Relaxed structures from a DFT study of Br on Te's site in free-standing monolayer 2H-MoTe2

They can include metastable forms and reference structures, such as a clean host or a free molecule. Learned potentials proposed many of the starting structures, and made any amorphous part.

A slab (BrMo36Te71, net moment 1 μB), relaxed in HSE06:
108
Lattice="21.0747 0 0 -10.5374 18.2512 0 0 0 20" pbc="T T F"
Te 3.561 2.015 8.165
Te 7.04 2.024 8.214
Te 10.538 2.022 8.212
Te 14.035 2.023 8.215
Te 17.514 2.014 8.166
Te 0 2.077 8.212
Te -1.759 5.067 8.235
Te 1.76 5.068 8.234
Te 5.278 5.06 8.218
Te 8.787 5.068 8.212
Te 12.289 5.068 8.212
Te 15.798 5.06 8.219
Te -3.513 8.111 8.217
Te 0 8.134 8.191
Te 3.513 8.111 8.216
Te 7.026 8.109 8.219
Te 10.538 8.113 8.217
Te 14.049 8.109 8.219
Te -5.274 11.156 8.218
Te -1.759 11.155 8.218
Te 1.759 11.156 8.218
Te 5.274 11.156 8.218
Te 8.784 11.156 8.218
Te 12.291 11.156 8.218
Te -7.032 14.2 8.219
Te -3.514 14.194 8.214
Te 0 14.195 8.215
Te 3.514 14.194 8.214
Te 7.032 14.2 8.219
Te 10.537 14.205 8.227
Te -5.268 17.232 8.222
Te -1.754 17.232 8.213
Te 1.754 17.232 8.213
Te 5.267 17.232 8.223
Te -8.796 17.254 8.221
Te 8.795 17.253 8.22
Mo -0.002 0.022 10
Mo 3.506 0.018 9.999
Mo 17.569 0.016 10
Mo 1.884 2.989 9.986
Mo 5.276 3.017 10.004
Mo 8.79 3.042 10.002
Mo 12.285 3.042 10.002
Mo 15.799 3.017 10.005
Mo 19.19 2.987 9.987
Mo 0.001 6.147 9.999
Mo 3.535 6.087 10.002
Mo 7.035 6.075 10.002
Mo 10.538 6.083 10.002
Mo 14.041 6.074 10.003
Mo 17.541 6.087 10.003
Mo -5.269 9.129 10.003
Mo -1.749 9.126 10.003
Mo 1.749 9.126 10.003
Mo 5.269 9.128 10.003
Mo 8.783 9.127 10.004
Mo 12.293 9.127 10.004
Mo -3.517 12.171 10.004
Mo 0 12.17 10.003
Mo 3.517 12.171 10.004
Mo 7.032 12.172 10.006
Mo 10.537 12.171 10.008
Mo 14.043 12.173 10.006
Mo -8.78 15.226 10.011
Mo -5.271 15.202 10.004
Mo -1.758 15.208 10.002
Mo 1.758 15.208 10.003
Mo 5.271 15.201 10.005
Mo 8.78 15.226 10.012
Mo -3.504 18.249 10.002
Mo 0 18.246 10.002
Mo 3.504 18.249 10.003
Br 0.001 2.076 11.582
Te 3.557 2.006 11.834
Te 7.042 2.023 11.79
Te 10.537 2.022 11.791
Te 14.033 2.023 11.791
Te 17.518 2.005 11.835
Te -1.763 5.06 11.757
Te 1.764 5.061 11.757
Te 5.278 5.06 11.787
Te 8.786 5.067 11.792
Te 12.289 5.067 11.792
Te 15.798 5.06 11.788
Te -3.513 8.112 11.789
Te 0 8.13 11.813
Te 3.513 8.112 11.788
Te 7.025 8.108 11.787
Te 10.538 8.111 11.79
Te 14.05 8.108 11.787
Te -5.272 11.155 11.79
Te -1.758 11.155 11.788
Te 1.758 11.155 11.788
Te 5.272 11.154 11.79
Te 8.782 11.153 11.794
Te 12.293 11.154 11.794
Te -7.026 14.198 11.795
Te -3.512 14.195 11.793
Te 0 14.195 11.79
Te 3.512 14.194 11.793
Te 7.026 14.198 11.796
Te 10.537 14.202 11.794
Te -5.271 17.236 11.781
Te -1.754 17.233 11.791
Te 1.754 17.232 11.792
Te 5.27 17.235 11.782
Te -8.786 17.26 11.789
Te 8.785 17.259 11.791

A slab (BrMo36Te71, charge -1), relaxed in HSE06:
108
Lattice="21.0747 0 0 -10.5374 18.2512 0 0 0 20" pbc="T T F"
Te 0.002 2.101 8.044
Te 3.465 2.047 8.299
Te 6.999 2.024 8.304
Te 10.539 2.024 8.286
Te 14.079 2.025 8.304
Te 17.613 2.046 8.298
Te -1.765 5.037 8.326
Te 1.768 5.038 8.325
Te 5.269 5.07 8.272
Te 8.779 5.061 8.298
Te 12.299 5.061 8.298
Te 15.809 5.07 8.272
Te -3.507 8.111 8.289
Te 0.001 8.108 8.269
Te 3.51 8.111 8.289
Te 7.02 8.102 8.299
Te 10.539 8.101 8.29
Te 14.057 8.102 8.3
Te -5.262 11.146 8.283
Te 5.264 11.146 8.282
Te 8.772 11.138 8.305
Te 12.305 11.138 8.305
Te -1.754 11.15 8.293
Te 1.755 11.15 8.293
Te 10.538 14.146 8.266
Te -7.024 14.179 8.269
Te -3.526 14.2 8.303
Te 0.001 14.197 8.281
Te 3.527 14.199 8.303
Te 7.026 14.179 8.268
Te -5.305 17.241 8.272
Te -1.765 17.239 8.292
Te 1.767 17.239 8.292
Te 5.307 17.24 8.271
Te -8.884 17.236 8.378
Te 8.886 17.236 8.377
Mo 3.508 0.011 10.065
Mo 10.539 0.004 10.075
Mo 17.57 0.01 10.064
Mo 0 0.384 10.064
Mo -1.595 2.948 10.059
Mo 1.599 2.951 10.059
Mo 8.781 3.03 10.077
Mo 12.296 3.03 10.077
Mo 5.247 3.08 10.078
Mo 15.832 3.08 10.078
Mo 0.002 6.101 10.066
Mo 3.553 6.091 10.079
Mo 7.011 6.068 10.08
Mo 10.539 6.079 10.081
Mo 14.066 6.068 10.081
Mo 17.523 6.091 10.079
Mo -5.257 9.129 10.079
Mo -1.739 9.113 10.075
Mo 1.742 9.114 10.075
Mo 5.259 9.129 10.078
Mo 8.782 9.103 10.081
Mo 12.295 9.103 10.081
Mo 10.538 12.149 10.081
Mo -6.994 12.166 10.079
Mo -3.517 12.155 10.076
Mo 0.001 12.175 10.074
Mo 3.518 12.155 10.076
Mo 6.996 12.165 10.078
Mo 8.796 15.079 10.077
Mo 12.28 15.08 10.078
Mo -5.301 15.224 10.074
Mo -1.749 15.209 10.073
Mo 1.751 15.209 10.073
Mo 5.303 15.223 10.073
Mo -3.542 18.232 10.074
Mo 3.544 18.232 10.073
Te 3.464 2.03 11.848
Te 6.999 2.02 11.849
Te 14.079 2.02 11.848
Te 17.615 2.029 11.848
Te -1.754 5.041 11.818
Te 1.757 5.043 11.818
Te -3.525 14.202 11.845
Te 3.527 14.202 11.845
Te -8.869 17.245 11.777
Te 8.87 17.244 11.778
Te 10.539 2.021 11.866
Te 5.268 5.069 11.888
Te 8.779 5.058 11.861
Te 12.299 5.058 11.862
Te 15.81 5.069 11.888
Te -3.503 8.112 11.866
Te 0.001 8.1 11.875
Te 3.506 8.113 11.865
Te 7.017 8.102 11.861
Te 10.539 8.1 11.873
Te 14.06 8.102 11.862
Te -5.26 11.148 11.873
Te 5.262 11.148 11.872
Te 8.77 11.14 11.856
Te 12.307 11.14 11.856
Te -1.751 11.15 11.856
Te 1.754 11.15 11.857
Te 10.538 14.147 11.893
Te -7.021 14.184 11.886
Te 0.001 14.198 11.865
Te 7.023 14.183 11.885
Te -5.311 17.246 11.87
Te -1.766 17.238 11.855
Te 1.768 17.238 11.855
Te 5.313 17.245 11.869
Br 0.003 2.107 11.956

A slab (BrMo36Te71, charge -1), relaxed in HSE06:
108
Lattice="21.0747 0 0 -10.5374 18.2512 0 0 0 20" pbc="T T F"
Te 17.452 1.973 8.087
Te 3.556 2.045 8.188
Te 7.041 2.029 8.215
Te 10.53 2.02 8.217
Te 0.034 2.121 8.224
Te 15.82 5.049 8.211
Te 1.815 5.099 8.201
Te 5.3 5.076 8.233
Te 8.8 5.075 8.233
Te 12.298 5.065 8.211
Te -3.495 8.079 8.208
Te 0.014 8.118 8.194
Te 3.523 8.134 8.245
Te 7.04 8.125 8.222
Te 10.55 8.119 8.225
Te 14.066 8.097 8.246
Te -5.269 11.146 8.221
Te -1.761 11.133 8.244
Te 1.753 11.161 8.214
Te 5.275 11.17 8.225
Te 8.79 11.172 8.237
Te 12.296 11.162 8.221
Te -7.037 14.205 8.23
Te -3.525 14.191 8.216
Te -0.019 14.188 8.218
Te 3.491 14.189 8.228
Te 7.028 14.218 8.219
Te 10.534 14.228 8.228
Te -5.284 17.248 8.232
Te -1.769 17.23 8.225
Te 1.723 17.224 8.208
Te 5.211 17.209 8.2
Te -8.81 17.274 8.208
Te 14.03 2.018 8.253
Te -1.701 4.954 8.349
Te 8.759 17.3 8.266
Mo 3.484 0.034 10.001
Mo 7.024 0.01 10.008
Mo 17.428 0.047 9.995
Mo 0.042 0.076 9.999
Mo 19.096 2.74 9.982
Mo 5.297 3.024 10.012
Mo 8.787 3.033 10.011
Mo 15.844 3.014 10.008
Mo 1.903 3.106 9.995
Mo 12.258 3.053 10.01
Mo 14.054 6.038 10.01
Mo 0.139 6.146 10.01
Mo 3.547 6.09 10.017
Mo 7.05 6.101 10.013
Mo 10.564 6.091 10.012
Mo 17.528 6.082 10.007
Mo -5.232 9.121 10.009
Mo -1.746 9.077 10.01
Mo 5.296 9.148 10.012
Mo 8.794 9.13 10.013
Mo 12.296 9.138 10.012
Mo 1.732 9.156 10.012
Mo -3.53 12.171 10.009
Mo 0.007 12.17 10.01
Mo 3.502 12.163 10.01
Mo 7.025 12.195 10.011
Mo 10.553 12.193 10.013
Mo 14.048 12.165 10.01
Mo -8.786 15.246 10.013
Mo -5.272 15.21 10.008
Mo -1.774 15.198 10.008
Mo 1.724 15.211 10.007
Mo 5.253 15.203 10.005
Mo 8.774 15.229 10.012
Mo -0.01 18.245 10.008
Mo 3.47 18.203 10.006
Br 0.048 2.125 11.56
Te -1.712 4.946 11.65
Te 8.752 17.313 11.743
Te 3.552 2.033 11.821
Te 7.042 2.025 11.805
Te 10.531 2.019 11.802
Te 14.033 2.016 11.762
Te 15.822 5.044 11.804
Te 1.816 5.095 11.818
Te 5.302 5.072 11.793
Te 8.801 5.073 11.791
Te 12.3 5.064 11.81
Te -3.496 8.079 11.81
Te 0.013 8.117 11.827
Te 3.522 8.138 11.781
Te 7.04 8.124 11.804
Te 10.551 8.119 11.8
Te 14.068 8.096 11.775
Te -5.268 11.145 11.798
Te -1.761 11.133 11.775
Te 1.752 11.163 11.807
Te 5.275 11.172 11.797
Te 8.789 11.173 11.788
Te 12.298 11.162 11.802
Te -7.033 14.205 11.79
Te -3.525 14.192 11.8
Te -0.019 14.19 11.799
Te 3.492 14.193 11.787
Te 7.023 14.221 11.799
Te 10.534 14.229 11.798
Te -1.77 17.23 11.791
Te 1.726 17.224 11.807
Te 5.22 17.214 11.804
Te -8.8 17.279 11.802
Te -5.289 17.251 11.779
Te 17.462 1.955 11.913

A slab (BrMo36Te71, charge -1), relaxed in HSE06:
108
Lattice="21.0747 0 0 -10.5374 18.2512 0 0 0 20" pbc="T T F"
Te 1.769 5.196 8.086
Te 0.068 1.956 8.222
Te 6.993 2.034 8.206
Te 10.536 2.036 8.221
Te 14.067 2.036 8.229
Te 17.612 2.038 8.208
Te 5.249 5.072 8.209
Te 8.765 5.067 8.244
Te 12.304 5.067 8.219
Te 15.84 5.059 8.227
Te -3.49 8.1 8.218
Te 7.023 8.114 8.209
Te 10.542 8.101 8.222
Te 14.066 8.099 8.234
Te 0.008 8.178 8.2
Te -5.253 11.143 8.223
Te 8.78 11.139 8.23
Te 12.301 11.139 8.218
Te -1.747 11.178 8.227
Te 1.765 11.192 8.207
Te 5.269 11.167 8.215
Te -7.007 14.18 8.242
Te -3.5 14.199 8.212
Te 0.007 14.219 8.218
Te 3.515 14.213 8.224
Te 7.02 14.185 8.213
Te 10.53 14.17 8.231
Te -8.781 17.177 8.199
Te -5.265 17.226 8.192
Te 5.286 17.248 8.232
Te 8.775 17.196 8.186
Te -1.768 17.255 8.243
Te 1.762 17.254 8.216
Te 3.389 2.043 8.349
Te -1.685 5.06 8.266
Te 3.518 8.136 8.253
Mo 6.982 0.02 10.008
Mo 10.553 0.016 10.009
Mo 14.055 0.007 10.008
Mo 17.607 0.01 10
Mo -1.707 2.968 9.998
Mo 8.763 3.016 10.008
Mo 12.297 3.05 10.01
Mo 15.844 3.031 10.012
Mo 5.29 3.077 10.006
Mo 1.61 3.389 9.982
Mo -3.488 6.083 10.012
Mo 3.474 6.066 10.007
Mo 6.988 6.107 10.008
Mo 10.551 6.08 10.009
Mo 14.068 6.061 10.011
Mo 0.114 6.179 9.995
Mo -5.24 9.115 10.009
Mo -1.75 9.145 10.005
Mo 8.778 9.103 10.009
Mo 12.296 9.118 10.01
Mo 1.74 9.189 10.005
Mo 5.301 9.154 10.008
Mo 10.544 12.142 10.009
Mo 14.059 12.137 10.009
Mo -3.506 12.183 10.008
Mo 0.021 12.197 10.007
Mo 3.514 12.182 10.008
Mo 7.018 12.17 10.008
Mo -5.225 15.218 10.01
Mo -1.755 15.206 10.009
Mo 1.758 15.234 10.008
Mo 5.28 15.208 10.007
Mo 8.753 15.199 10.01
Mo 12.286 15.182 10.013
Mo -7.037 18.103 10.008
Mo 10.522 18.095 9.993
Br 0.066 1.943 11.557
Te 3.389 2.056 11.65
Te -1.671 5.059 11.741
Te 6.993 2.034 11.808
Te 10.534 2.036 11.797
Te 14.065 2.034 11.79
Te 17.611 2.026 11.802
Te 5.245 5.073 11.803
Te 8.763 5.066 11.773
Te 12.303 5.067 11.801
Te 15.84 5.06 11.797
Te -3.486 8.104 11.798
Te 3.515 8.135 11.761
Te 7.022 8.114 11.808
Te 10.542 8.101 11.797
Te 14.067 8.1 11.786
Te 0.008 8.168 11.804
Te -5.252 11.143 11.794
Te 8.779 11.139 11.788
Te 12.301 11.139 11.8
Te -1.745 11.175 11.787
Te 1.764 11.189 11.807
Te 5.268 11.167 11.801
Te -7.003 14.178 11.778
Te -3.499 14.198 11.806
Te 0.007 14.218 11.798
Te 3.516 14.213 11.791
Te 7.018 14.185 11.803
Te 10.526 14.17 11.789
Te -8.785 17.178 11.815
Te -5.266 17.227 11.825
Te 8.768 17.204 11.82
Te -1.768 17.255 11.774
Te 1.763 17.253 11.8
Te 5.292 17.251 11.779
Te 1.749 5.195 11.914

A slab (BrMo36Te71, charge -2, net moment 1 μB), relaxed in HSE06:
108
Lattice="21.0747 0 0 -10.5374 18.2512 0 0 0 20" pbc="T T F"
Te 17.487 2.101 8.106
Te -0.057 2.043 8.237
Te 3.555 1.983 8.167
Te 7.036 2.019 8.223
Te 10.537 2.022 8.224
Te 14.037 2.039 8.231
Te 5.255 5.049 8.228
Te -1.783 5.122 8.207
Te 8.775 5.068 8.219
Te 12.281 5.078 8.22
Te 15.785 5.102 8.224
Te -3.513 8.137 8.219
Te -0.006 8.141 8.194
Te 3.502 8.099 8.214
Te 7.017 8.11 8.23
Te 10.535 8.114 8.221
Te 14.052 8.121 8.22
Te 1.756 11.148 8.225
Te 12.316 11.14 8.214
Te -5.253 11.156 8.214
Te -1.753 11.162 8.214
Te 5.269 11.157 8.221
Te 8.799 11.164 8.229
Te -6.997 14.181 8.226
Te -3.494 14.187 8.21
Te 0 14.192 8.219
Te 3.482 14.177 8.185
Te 7.032 14.216 8.243
Te 10.611 14.166 8.167
Te -8.739 17.201 8.167
Te -5.24 17.217 8.221
Te -1.745 17.228 8.214
Te 1.754 17.229 8.218
Te 5.256 17.236 8.235
Te 1.722 5.029 8.26
Te 8.751 17.251 8.314
Mo 14.018 0.003 10.005
Mo 17.455 0.223 9.999
Mo 1.878 2.93 9.987
Mo 5.263 3 10.008
Mo 8.782 3.042 10.007
Mo 12.276 3.056 10.007
Mo 15.798 3.074 10.007
Mo 19.116 3.101 9.983
Mo -3.536 6.127 10.006
Mo 3.511 6.084 10.004
Mo 7.02 6.068 10.006
Mo 10.526 6.087 10.008
Mo 14.027 6.104 10.007
Mo -0.045 6.162 10.002
Mo -5.266 9.143 10.006
Mo -1.746 9.148 10.005
Mo 1.748 9.116 10.004
Mo 5.248 9.124 10.004
Mo 8.787 9.127 10.005
Mo 12.298 9.123 10.007
Mo -7.005 12.149 10.005
Mo -3.502 12.171 10.006
Mo -0.005 12.168 10.005
Mo 3.504 12.174 10.003
Mo 7.028 12.157 10.003
Mo 10.59 12.169 10.004
Mo 8.915 15.09 10.001
Mo -8.748 15.204 10.005
Mo -5.234 15.191 10.004
Mo -1.754 15.204 10.005
Mo 1.754 15.194 10.005
Mo 5.178 15.164 10.002
Mo -10.378 18.197 9.984
Mo -7.005 18.228 9.998
Mo -3.49 18.24 10.005
Mo -0.004 18.238 10.007
Br -0.058 2.051 11.559
Te 1.728 5.025 11.733
Te 8.76 17.251 11.671
Te 3.549 1.969 11.837
Te 7.035 2.017 11.79
Te 10.536 2.021 11.79
Te 14.036 2.037 11.782
Te 5.254 5.049 11.782
Te -1.782 5.115 11.792
Te 8.773 5.068 11.795
Te 12.281 5.078 11.795
Te 15.787 5.101 11.789
Te -3.512 8.137 11.793
Te -0.004 8.138 11.814
Te 3.502 8.101 11.793
Te 7.016 8.112 11.78
Te 10.534 8.115 11.792
Te 14.052 8.122 11.794
Te 1.757 11.148 11.783
Te 12.315 11.142 11.797
Te -5.254 11.156 11.797
Te -1.752 11.162 11.797
Te 5.27 11.158 11.785
Te 8.797 11.167 11.779
Te -6.996 14.182 11.783
Te -3.495 14.188 11.8
Te 0.001 14.192 11.791
Te 3.484 14.177 11.822
Te 7.032 14.216 11.76
Te 10.609 14.168 11.838
Te -8.732 17.211 11.832
Te -5.247 17.22 11.784
Te -1.747 17.227 11.797
Te 1.755 17.228 11.793
Te 5.262 17.237 11.768
Te 17.494 2.098 11.894

A slab (BrMo36Te71, charge -2, net moment 1 μB), relaxed in HSE06:
108
Lattice="21.0747 0 0 -10.5374 18.2512 0 0 0 20" pbc="T T F"
Te 3.555 1.982 8.065
Te 10.601 1.994 8.16
Te 14.053 2.013 8.219
Te 17.5 1.995 8.164
Te -0.019 2.051 8.206
Te -1.764 5.047 8.246
Te 5.279 5.07 8.226
Te 8.781 5.068 8.241
Te 12.291 5.056 8.229
Te 15.8 5.057 8.219
Te -3.51 8.112 8.229
Te -0.001 8.142 8.173
Te 3.509 8.104 8.214
Te 7.022 8.146 8.203
Te 10.534 8.117 8.219
Te 14.047 8.109 8.227
Te -5.271 11.162 8.213
Te -1.76 11.16 8.215
Te 1.756 11.152 8.228
Te 5.264 11.158 8.213
Te 8.783 11.166 8.216
Te 12.291 11.171 8.23
Te -7.027 14.214 8.204
Te -3.506 14.209 8.235
Te 0.003 14.192 8.207
Te 3.508 14.186 8.207
Te 7.019 14.192 8.223
Te 10.532 14.223 8.217
Te -5.227 17.238 8.186
Te -1.735 17.247 8.208
Te 1.756 17.218 8.225
Te 5.247 17.217 8.213
Te 8.734 17.226 8.172
Te 7.038 2.075 8.307
Te 1.742 5.014 8.284
Te -8.776 17.295 8.278
Mo 10.551 0.006 10.005
Mo 3.645 0.07 9.996
Mo 1.955 2.856 9.98
Mo 5.091 3.012 10.007
Mo 8.969 3.004 10.007
Mo 12.305 3.006 10.007
Mo 15.806 3.014 10.008
Mo 19.166 2.956 9.987
Mo 3.539 6.099 10.001
Mo 10.549 6.098 10.006
Mo 14.05 6.069 10.006
Mo 17.533 6.081 10.006
Mo -0.034 6.19 9.999
Mo 7.023 6.158 10.004
Mo -5.272 9.14 10.004
Mo -1.736 9.137 10.003
Mo 1.743 9.116 10.002
Mo 5.264 9.145 10.002
Mo 8.779 9.144 10.004
Mo 12.288 9.133 10.005
Mo -7.013 12.192 10.002
Mo -3.515 12.164 10.002
Mo -0.009 12.177 10.002
Mo 3.519 12.175 10.003
Mo 7.021 12.164 10.003
Mo 10.524 12.194 10.003
Mo -8.773 15.197 10
Mo -5.284 15.23 10
Mo -1.723 15.225 10.003
Mo 1.758 15.183 10.003
Mo 5.252 15.196 10.002
Mo 8.763 15.235 10.004
Mo -3.49 18.198 10.004
Mo 3.511 18.235 10.004
Mo 6.992 18.246 9.998
Mo 10.392 18.23 9.983
Br -0.023 2.067 11.567
Te 7.037 2.073 11.705
Te -1.766 5.043 11.749
Te 1.747 5.007 11.703
Te -8.782 17.297 11.705
Te 14.053 2.01 11.794
Te 17.507 1.982 11.838
Te 5.276 5.071 11.78
Te 8.779 5.068 11.771
Te 12.291 5.056 11.784
Te 15.801 5.056 11.793
Te -3.509 8.115 11.779
Te 0 8.139 11.83
Te 3.508 8.104 11.788
Te 7.02 8.147 11.805
Te 10.534 8.118 11.791
Te 14.048 8.111 11.783
Te -5.271 11.164 11.792
Te -1.76 11.16 11.789
Te 1.755 11.151 11.776
Te 5.264 11.158 11.793
Te 8.783 11.167 11.791
Te 12.292 11.173 11.777
Te -7.026 14.216 11.797
Te -3.508 14.21 11.768
Te 0.002 14.192 11.798
Te 3.509 14.186 11.798
Te 7.018 14.193 11.783
Te 10.534 14.225 11.787
Te -5.234 17.238 11.814
Te -1.737 17.245 11.8
Te 1.758 17.216 11.784
Te 5.253 17.218 11.79
Te 8.73 17.236 11.824
Te 3.543 1.97 11.935
Te 10.601 1.993 11.852

A slab (BrMo36Te71, charge +1), relaxed in rev-vdW-DF2:
108
Lattice="21.2289 0 0 -10.6145 18.3848 0 0 0 20" pbc="T T F"
Te 0 2.043 8.163
Te 7.075 2.048 8.21
Te 10.615 2.046 8.214
Te 14.154 2.048 8.212
Te 3.535 2.056 8.201
Te 17.694 2.056 8.204
Te -1.779 5.098 8.201
Te 1.78 5.098 8.201
Te 5.312 5.109 8.211
Te 8.848 5.109 8.211
Te 12.383 5.109 8.212
Te 15.918 5.109 8.212
Te -3.542 8.168 8.209
Te 0 8.164 8.209
Te 3.543 8.168 8.209
Te 7.08 8.171 8.211
Te 10.614 8.17 8.212
Te 14.149 8.171 8.211
Te -5.31 11.234 8.212
Te -1.77 11.233 8.21
Te 1.771 11.233 8.211
Te 5.31 11.234 8.213
Te 8.847 11.232 8.212
Te 12.381 11.232 8.211
Te -7.082 14.297 8.21
Te -3.542 14.301 8.211
Te 0 14.301 8.212
Te 3.543 14.301 8.213
Te 7.081 14.298 8.212
Te 10.614 14.294 8.214
Te -8.859 17.358 8.203
Te -5.315 17.367 8.211
Te -1.771 17.368 8.212
Te 1.772 17.368 8.213
Te 5.314 17.367 8.213
Te 8.858 17.358 8.204
Mo 0 0.016 10.005
Mo 3.512 0.015 10.009
Mo 7.069 0.008 10.02
Mo 10.614 0.003 10.023
Mo 14.161 0.008 10.022
Mo 17.716 0.015 10.011
Mo -1.754 3.056 10.005
Mo 1.755 3.056 10.004
Mo 5.301 3.066 10.024
Mo 8.843 3.069 10.023
Mo 12.387 3.068 10.024
Mo 15.928 3.067 10.025
Mo -3.537 6.123 10.023
Mo 0 6.1 10.007
Mo 3.538 6.123 10.023
Mo 7.079 6.129 10.024
Mo 10.615 6.129 10.024
Mo 14.152 6.129 10.024
Mo -1.772 9.183 10.018
Mo 1.772 9.183 10.019
Mo 5.31 9.188 10.022
Mo 8.847 9.191 10.024
Mo 12.383 9.191 10.024
Mo 15.92 9.188 10.021
Mo -3.541 12.256 10.021
Mo 0 12.253 10.02
Mo 3.541 12.255 10.022
Mo 7.081 12.256 10.024
Mo 10.614 12.253 10.025
Mo 14.147 12.257 10.022
Mo -5.318 15.322 10.02
Mo -1.773 15.324 10.021
Mo 1.773 15.324 10.022
Mo 5.317 15.323 10.022
Mo 8.85 15.324 10.026
Mo 12.379 15.324 10.025
Br 0 2.043 11.636
Te 3.527 2.049 11.825
Te 7.075 2.045 11.834
Te 10.614 2.045 11.833
Te 14.154 2.046 11.836
Te 17.702 2.049 11.826
Te -1.768 5.096 11.824
Te 1.769 5.096 11.823
Te 5.311 5.109 11.835
Te 8.847 5.108 11.837
Te 12.383 5.109 11.837
Te 15.919 5.111 11.837
Te -3.539 8.171 11.833
Te 0 8.153 11.821
Te 3.54 8.17 11.833
Te 7.078 8.171 11.836
Te 10.615 8.171 11.836
Te 14.152 8.172 11.836
Te -5.309 11.234 11.831
Te -1.77 11.231 11.829
Te 1.769 11.23 11.83
Te 5.309 11.233 11.833
Te 8.846 11.232 11.837
Te 12.384 11.232 11.836
Te -7.079 14.298 11.834
Te -3.543 14.302 11.83
Te 0 14.3 11.829
Te 3.542 14.301 11.832
Te 7.079 14.298 11.836
Te 10.615 14.294 11.837
Te -8.856 17.37 11.825
Te -5.325 17.373 11.822
Te -1.774 17.366 11.831
Te 1.773 17.366 11.832
Te 5.324 17.373 11.826
Te 8.856 17.37 11.826

A slab (BrMo36Te71, net moment 1 μB), relaxed in rev-vdW-DF2:
108
Lattice="21.2289 0 0 -10.6145 18.3848 0 0 0 20" pbc="T T F"
Te -0.005 2.046 8.17
Te 7.076 2.047 8.209
Te 10.614 2.045 8.21
Te 14.154 2.048 8.212
Te 3.537 2.055 8.198
Te 17.688 2.05 8.198
Te -1.775 5.105 8.2
Te 1.778 5.103 8.197
Te 5.311 5.108 8.211
Te 8.847 5.11 8.209
Te 12.382 5.111 8.21
Te 15.919 5.11 8.207
Te -3.542 8.169 8.211
Te 0 8.17 8.206
Te 3.54 8.168 8.212
Te 7.079 8.171 8.209
Te 10.614 8.172 8.211
Te 14.15 8.172 8.209
Te -5.309 11.235 8.209
Te -1.771 11.235 8.207
Te 1.77 11.236 8.207
Te 5.309 11.235 8.211
Te 8.848 11.234 8.209
Te 12.383 11.234 8.209
Te -7.079 14.298 8.209
Te -3.541 14.3 8.207
Te -0.001 14.3 8.209
Te 3.538 14.3 8.207
Te 7.081 14.301 8.213
Te 10.617 14.297 8.21
Te -8.855 17.361 8.2
Te -5.311 17.367 8.209
Te -1.77 17.366 8.207
Te 1.769 17.366 8.207
Te 5.309 17.365 8.206
Te 8.853 17.359 8.196
Mo 3.52 0.014 10.006
Mo 7.074 0.003 10.016
Mo 10.614 0.001 10.017
Mo 14.155 0 10.015
Mo 17.707 0.003 10.005
Mo 21.226 -0.002 9.998
Mo 1.771 3.067 9.999
Mo 5.302 3.064 10.02
Mo 8.845 3.07 10.018
Mo 12.382 3.07 10.018
Mo 15.928 3.071 10.019
Mo 19.451 3.068 9.995
Mo 0.009 6.113 10.005
Mo 3.536 6.118 10.02
Mo 7.079 6.129 10.02
Mo 10.613 6.129 10.02
Mo 14.154 6.129 10.019
Mo 17.689 6.122 10.019
Mo -1.768 9.19 10.015
Mo 1.766 9.193 10.015
Mo 5.312 9.189 10.018
Mo 8.844 9.194 10.02
Mo 12.383 9.194 10.02
Mo 15.917 9.193 10.018
Mo -3.539 12.257 10.017
Mo -0.001 12.254 10.016
Mo 3.537 12.258 10.017
Mo 7.082 12.255 10.018
Mo 10.616 12.256 10.019
Mo 14.149 12.255 10.018
Mo -8.847 15.326 10.019
Mo -5.311 15.323 10.016
Mo -1.774 15.324 10.016
Mo 1.771 15.323 10.016
Mo 5.305 15.325 10.015
Mo 8.856 15.329 10.02
Br 0.002 2.044 11.624
Te 3.528 2.047 11.82
Te 7.077 2.044 11.826
Te 10.614 2.044 11.826
Te 14.154 2.045 11.823
Te 17.699 2.045 11.816
Te -1.766 5.099 11.814
Te 1.768 5.099 11.822
Te 5.311 5.107 11.828
Te 8.847 5.109 11.83
Te 12.383 5.109 11.829
Te 15.92 5.109 11.83
Te -3.539 8.171 11.824
Te 0 8.159 11.818
Te 3.538 8.171 11.823
Te 7.078 8.172 11.83
Te 10.614 8.172 11.829
Te 14.151 8.172 11.829
Te -5.308 11.236 11.826
Te -1.769 11.233 11.824
Te 1.768 11.235 11.825
Te 5.308 11.236 11.824
Te 8.847 11.236 11.829
Te 12.384 11.235 11.83
Te -7.076 14.3 11.826
Te -3.541 14.302 11.825
Te -0.001 14.3 11.822
Te 3.539 14.302 11.825
Te 7.077 14.302 11.821
Te 10.617 14.298 11.829
Te -8.854 17.372 11.818
Te -5.319 17.371 11.817
Te -1.772 17.365 11.825
Te 1.771 17.365 11.825
Te 5.318 17.37 11.819
Te 8.852 17.37 11.82
